Relaxed structures: SrAu2SnSe4

Hydrostatic pressure was applied to SrAu2SnSe4. The atoms and the lattice relaxed at each pressure.

SrAu2SnSe4 (I222), relaxed in r2SCAN (VASP):
{"group": "I222", "cell": {"a": 6.814, "b": 7.924, "c": 8.524}, "sites": [["Au", "4h", 0, 0.1905, 0.5], ["Se", "8k", 0.2132, 0.307, 0.1715], ["Sn", "2d", 0, 0.5, 0], ["Sr", "2a", 0, 0, 0]]}

SrAu2SnSe4 (I222), at 2 GPa, relaxed in r2SCAN (VASP):
{"group": "I222", "cell": {"a": 6.785, "b": 7.773, "c": 8.161}, "sites": [["Au", "4h", 0, 0.1909, 0.5], ["Se", "8k", 0.2137, 0.3077, 0.1809], ["Sn", "2d", 0, 0.5, 0], ["Sr", "2a", 0, 0, 0]]}

SrAu2SnSe4 (I222), at 2 GPa, relaxed in PBEsol (VASP):
{"group": "I222", "cell": {"a": 6.752, "b": 7.728, "c": 7.822}, "sites": [["Au", "4h", 0, 0.1868, 0.5], ["Se", "8k", 0.2136, 0.3066, 0.1915], ["Sn", "2d", 0, 0.5, 0], ["Sr", "2a", 0, 0, 0]]}

SrAu2SnSe4 (I222), at 4 GPa, relaxed in r2SCAN (VASP):
{"group": "I222", "cell": {"a": 6.756, "b": 7.628, "c": 7.959}, "sites": [["Au", "4h", 0, 0.1923, 0.5], ["Se", "8k", 0.2141, 0.3076, 0.187], ["Sn", "2d", 0, 0.5, 0], ["Sr", "2a", 0, 0, 0]]}

SrAu2SnSe4 (I222), at 4 GPa, relaxed in PBEsol (VASP):
{"group": "I222", "cell": {"a": 6.767, "b": 7.581, "c": 7.588}, "sites": [["Au", "4j", 0, 0.5, 0.1874], ["Se", "8k", 0.2139, 0.1988, 0.6936], ["Sn", "2c", 0, 0, 0.5], ["Sr", "2a", 0, 0, 0]]}

SrAu2SnSe4 (I222), at 8 GPa, relaxed in r2SCAN (VASP):
{"group": "I222", "cell": {"a": 6.706, "b": 7.367, "c": 7.727}, "sites": [["Au", "4h", 0, 0.1964, 0.5], ["Se", "8k", 0.2149, 0.3068, 0.195], ["Sn", "2d", 0, 0.5, 0], ["Sr", "2a", 0, 0, 0]]}

SrAu2SnSe4 (I222), at 8 GPa, relaxed in PBEsol (VASP) (doubtful: it relaxed to a cell whose proportions differ from the given one's by over 8%):
{"group": "I222", "cell": {"a": 6.936, "b": 7.108, "c": 7.292}, "sites": [["Au", "4j", 0, 0.5, 0.1895], ["Se", "8k", 0.2173, 0.2122, 0.6953], ["Sn", "2c", 0, 0, 0.5], ["Sr", "2a", 0, 0, 0]]}
